Relaxed surfaces of TaGeIr (F-43m)

Miller indices refer to the conventional cell with roughly a = 6.0 Å. A slab's termination, or an adsorbate's site, needn't be the most stable one. Unless it was free, the lattice is the bulk crystal's, which may come from another functional.

A (110) slab (7 Ge, 7 Ir and 7 Ta atoms), relaxed in r2SCAN+rVV10:
21
Lattice="4.2202 0 0 0 5.9683 0 0 0 27.5607" pbc="T T F"
Ge 0 3.021 7.366
Ta 0 5.886 7.488
Ir 2.11 1.416 7.553
Ta 2.11 2.982 9.509
Ir 0 4.519 9.57
Ge 2.11 5.965 9.584
Ta 0 0.024 11.68
Ir 2.11 1.507 11.665
Ge 0 3 11.666
Ge 2.11 0.021 13.78
Ta 2.11 3.002 13.78
Ir 0 4.498 13.78
Ta 0 0.024 15.881
Ir 2.11 1.507 15.895
Ge 0 3 15.895
Ir 0 4.519 17.991
Ge 2.11 5.965 17.977
Ta 2.11 2.982 18.052
Ir 2.11 1.416 20.008
Ta 0 5.886 20.073
Ge 0 3.021 20.195

A (331) slab (10 Ge, 10 Ir and 10 Ta atoms), relaxed in r2SCAN+rVV10 with the first 12 atoms held:
30
Lattice="4.2202 0 0 2.1101 9.1978 0 0 0 27.9076" pbc="T T F"
Ge 4.22 3.873 11.558
Ir 2.11 2.42 11.9
Ta 4.22 0.968 12.242
Ge 2.11 7.261 12.927
Ir 4.22 5.809 13.269
Ta 2.11 4.357 13.612
Ge 2.11 1.452 14.296
Ir 0 0 14.638
Ta 4.22 7.746 14.981
Ge 4.22 4.841 15.665
Ir 2.11 3.389 16.008
Ta 4.22 1.936 16.35
Ge 4.22 2.615 7.754
Ir 2.11 1.268 7.974
Ta 2.11 8.996 8.189
Ge 2.11 6.238 8.803
Ir 4.22 4.8 9.181
Ta 2.11 3.37 9.436
Ge 2.11 0.437 10.27
Ir 2.11 8.224 10.551
Ta 4.22 6.747 10.851
Ge 2.11 8.259 17.056
Ir 4.22 6.827 17.358
Ta 2.11 5.356 17.702
Ge 2.11 2.357 18.403
Ir 4.22 0.953 18.793
Ta 4.22 8.647 19.11
Ge 4.22 5.881 19.847
Ir 2.109 4.307 19.96
Ta 4.219 2.962 20.353

A (110) slab (10 Ge, 10 Ir and 10 Ta atoms), relaxed in r2SCAN+rVV10 with the first 6 atoms held:
30
Lattice="4.2202 0 0 0 5.9683 0 0 0 33.8911" pbc="T T F"
Ta 0 0 15.89
Ir 2.11 1.492 15.89
Ge 0 2.984 15.89
Ge 2.11 0 18.001
Ta 2.11 2.984 18.001
Ir 0 4.476 18.001
Ge 0 3.001 7.368
Ta 0 5.869 7.487
Ir 2.11 1.399 7.553
Ta 2.11 2.965 9.509
Ir 0 4.502 9.569
Ge 2.11 5.948 9.584
Ta 0 0.005 11.68
Ir 2.11 1.489 11.666
Ge 0 2.983 11.665
Ge 2.11 0.001 13.783
Ta 2.11 2.984 13.777
Ir 0 4.477 13.783
Ta 0 0 20.114
Ir 2.11 1.493 20.108
Ge 0 2.985 20.108
Ta 2.11 2.989 22.211
Ir 0 4.473 22.225
Ge 2.11 5.967 22.226
Ir 2.11 1.517 24.322
Ge 0 2.964 24.307
Ta 0 5.949 24.382
Ir 0 4.383 26.338
Ta 2.11 2.885 26.404
Ge 2.11 0.017 26.523
